Relaxed surfaces of AgCO2 (P21/c)

Miller indices refer to the conventional cell with roughly a = 3.5 Å, b = 6.2 Å, c = 9.5 Å, beta = 103.5°. A slab's termination, or an adsorbate's site, needn't be the most stable one. Unless it was free, the lattice is the bulk crystal's, which may come from another functional.

A (11-1) slab (20 Ag, 20 C and 40 O atoms), relaxed in r2SCAN+rVV10 with the first 22 atoms held:
80
Lattice="7.1346 0 0 -0.5924 9.1911 0 0 0 30.2348" pbc="T T F"
C 4.454 5.378 12.877
O 5.076 4.336 13.193
O 4.538 6.496 13.446
O 1.95 4.531 13.95
O 1.412 6.691 14.204
C 2.034 5.649 14.52
O 4.507 9.144 14.834
O 0.646 0.062 14.931
Ag 5.998 7.096 15.047
C 0.027 1.135 15.15
C 5.615 1.068 15.085
Ag 2.79 2.505 15.078
Ag 6.187 4.298 15.188
Ag 2.26 8.89 15.156
O 4.996 2.141 15.304
O 0.543 2.251 15.401
C 3.016 5.745 15.715
O 3.638 4.703 16.031
O 3.1 6.864 16.284
O 0.512 4.898 16.789
O -0.026 7.058 17.042
C 0.596 6.016 17.358
O 0.236 5.168 6.857
O 2.002 3.666 7.026
C 1.118 4.418 6.955
C 4.666 4.451 8.24
O 4.25 5.532 8.158
O 5.089 3.37 8.266
O 2.147 8.185 9.091
O 6.579 8.041 9.178
C 2.129 0.059 9.262
C -0.036 9.178 9.289
O -0.054 1.077 9.463
O 2.643 1.209 9.455
Ag 4.387 7.694 9.612
Ag 4.858 1.24 9.741
Ag 1.414 3.261 9.921
Ag 0.546 5.831 9.877
O 3.632 4.189 10.944
O 3.176 6.375 11.1
C 3.667 5.298 11.528
O 5.829 8.834 12.093
O 1.376 8.941 12.087
C 6.946 0.775 12.236
Ag 0.297 4.166 12.153
C 1.363 0.835 12.268
Ag 4.105 2.225 12.33
Ag 0.116 6.858 12.302
Ag 3.573 8.571 12.316
O 6.34 1.867 12.372
O 1.878 1.961 12.464
O 3.764 0.242 17.77
O 6.437 0.336 17.863
Ag 1.477 2.824 17.918
Ag 4.934 4.536 17.933
Ag 0.945 9.17 17.905
C 4.279 1.369 17.967
C 5.831 1.428 17.999
O 3.674 2.454 18.148
O 6.355 2.56 18.142
Ag 4.753 7.229 18.082
C 1.382 6.096 18.707
O 1.874 5.019 19.135
O 1.418 7.205 19.291
Ag 3.636 8.133 20.314
Ag 4.504 5.563 20.358
Ag 0.784 0.963 20.494
Ag 0.663 3.7 20.623
O 2.999 0.995 20.78
O 5.696 1.127 20.772
C 5.086 2.216 20.946
C 3.513 2.144 20.973
O 2.903 3.21 21.144
O 5.605 3.353 21.057
C 0.384 6.943 21.994
O -0.04 8.025 21.968
O 0.8 5.862 22.077
O 3.047 7.728 23.209
C 3.932 6.976 23.28
O 4.814 6.226 23.378

A (110) slab (20 Ag, 20 C and 40 O atoms), relaxed in r2SCAN+rVV10 with the first 32 atoms held:
80
Lattice="7.1346 0 0 0.8454 9.2691 0 0 0 28.5939" pbc="T T F"
Ag 7.436 4.689 11.844
O 5.076 2.109 12.048
C 4.454 3.198 12.066
O 5.945 6.703 12.268
O 1.491 6.778 12.394
Ag 3.698 6.363 12.497
O 1.95 2.063 12.829
C 6.46 7.689 12.849
C 0.873 7.732 12.931
O 4.538 4.089 12.951
Ag 3.635 9.058 13.282
O 5.842 8.643 13.386
O 1.389 8.717 13.511
C 2.034 2.953 13.713
O 1.412 4.042 13.731
Ag 6.187 1.463 13.936
Ag 5.998 4.169 14.658
O 3.638 1.59 14.862
C 3.016 2.679 14.881
O 4.507 6.184 15.083
O 7.188 6.258 15.208
Ag 2.26 5.843 15.312
O 0.512 1.543 15.643
C 5.022 7.169 15.663
C 6.57 7.213 15.745
O 3.1 3.569 15.765
Ag 2.197 8.539 16.097
O 4.404 8.123 16.2
O 7.085 8.198 16.326
C 0.596 2.434 16.528
O 7.108 3.523 16.546
Ag 4.749 0.943 16.75
O 1.844 0.058 7.135
O 5.204 5.04 7.135
C 3.793 8.961 7.212
O 4.894 8.609 7.3
Ag 3.469 3.778 7.361
O 7.406 5.033 7.357
C 6.257 4.719 7.738
Ag 1.55 2.384 8.446
Ag 1.76 5.17 9.008
O 6.516 2.736 9.121
C 6.194 3.953 9.082
O 7.268 7.185 9.449
O 2.838 7.28 9.493
Ag 5.014 6.853 9.77
C 7.791 8.199 9.942
C 2.214 8.264 9.96
O 3.293 2.507 10.11
O 5.918 4.651 10.107
O 1.889 0.029 10.451
Ag 4.138 0.29 10.533
O 7.193 9.175 10.48
C 3.458 3.448 10.912
O 2.889 4.575 10.895
Ag 0.345 1.946 11.19
Ag 4.704 3.686 17.404
O 2.161 1.057 17.699
C 1.591 2.184 17.682
Ag 0.911 5.342 18.061
O 3.161 5.603 18.143
O 5.837 5.726 18.114
O 6.267 0.981 18.487
O 1.757 3.125 18.484
C 3.681 6.637 18.634
C 5.239 6.703 18.652
Ag 0.881 8.048 18.824
O 3.058 7.621 19.101
O 5.762 7.716 19.145
C 5.991 1.679 19.512
O 5.668 2.896 19.473
Ag 3.29 0.462 19.586
Ag 3.5 3.248 20.148
C 5.927 0.913 20.856
O 4.778 0.599 21.236
Ag 1.581 1.854 21.233
O 1.001 6.292 21.294
C 2.102 5.941 21.382
O 6.98 0.592 21.459
O 3.206 5.574 21.459

A (11-2) slab (20 Ag, 20 C and 40 O atoms), relaxed in r2SCAN+rVV10 with the first 32 atoms held:
80
Lattice="7.1346 0 0 5.1044 9.9708 0 0 0 28.9799" pbc="T T F"
Ag 7.625 5.404 12.339
C 4.454 6.942 12.433
Ag 4.227 3.654 12.745
O 4.538 8.176 12.66
O 5.076 6.033 13.033
O 6.434 3.37 13.065
O 1.981 3.502 13.126
O 6.537 1.138 13.237
C 7.053 2.279 13.16
C 1.465 2.361 13.203
O 2.084 1.27 13.299
O 8.546 8.578 13.331
Ag 4.291 0.986 13.619
O 9.084 6.435 13.703
C 9.168 7.669 13.931
Ag 5.998 9.207 14.024
Ag 6.187 6.564 14.956
C 10.151 8.102 15.049
O 10.235 9.336 15.277
Ag 2.79 4.814 15.361
O 10.773 7.193 15.649
O 4.996 4.53 15.681
O 7.678 4.662 15.743
C 5.615 3.439 15.776
C 7.162 3.521 15.82
O 5.099 2.298 15.854
O 7.78 2.43 15.915
O 7.108 9.738 15.947
Ag 2.853 2.146 16.235
O 7.646 7.595 16.32
C 7.731 8.829 16.547
Ag 6.59 0.396 16.641
O 7.009 3.047 6.882
C 8.069 3.443 7.149
O 1.982 3.869 7.418
O 4.158 0.626 7.66
O 1.416 0.687 7.834
O 6.523 8.418 7.779
C 7.084 9.534 7.794
C 8.67 9.513 7.839
Ag 6.318 0.695 7.97
O 9.214 8.398 8.087
Ag 4.373 7.964 8.484
O 5.253 5.828 8.958
Ag 7.972 6.829 9.228
C 6.283 5.639 9.598
Ag 8.862 4.235 10.055
Ag 5.428 2.569 10.238
O 7.706 2.079 10.321
O 3.244 2.261 10.338
O 6.502 4.588 10.329
C 1.209 1.011 10.484
C 2.757 1.114 10.485
O 10.17 7.364 10.534
O 3.388 0.042 10.643
O 5.813 9.845 10.665
Ag 10.698 9.767 10.849
O 3.363 5.247 11.182
C 3.532 6.483 11.276
Ag 7.212 8.032 11.505
Ag 5.047 7.682 17.413
C 8.526 9.286 17.783
O 3.652 0.531 17.892
Ag 8.777 6.031 17.888
O 6.501 5.968 18.345
O 3.812 5.742 18.458
Ag 1.794 3.388 18.607
C 4.481 4.689 18.583
C 6.031 4.837 18.575
O 8.861 8.366 18.586
O 4.027 3.519 18.677
C 0.472 0.476 18.832
Ag 5.595 1.544 18.832
O 6.689 3.779 18.76
O 5.701 9.166 19.114
O 1.303 1.273 19.288
Ag 10.728 8.76 19.556
O 6.317 2.145 21.489
C 7.299 2.769 21.475
O 8.268 3.407 21.486
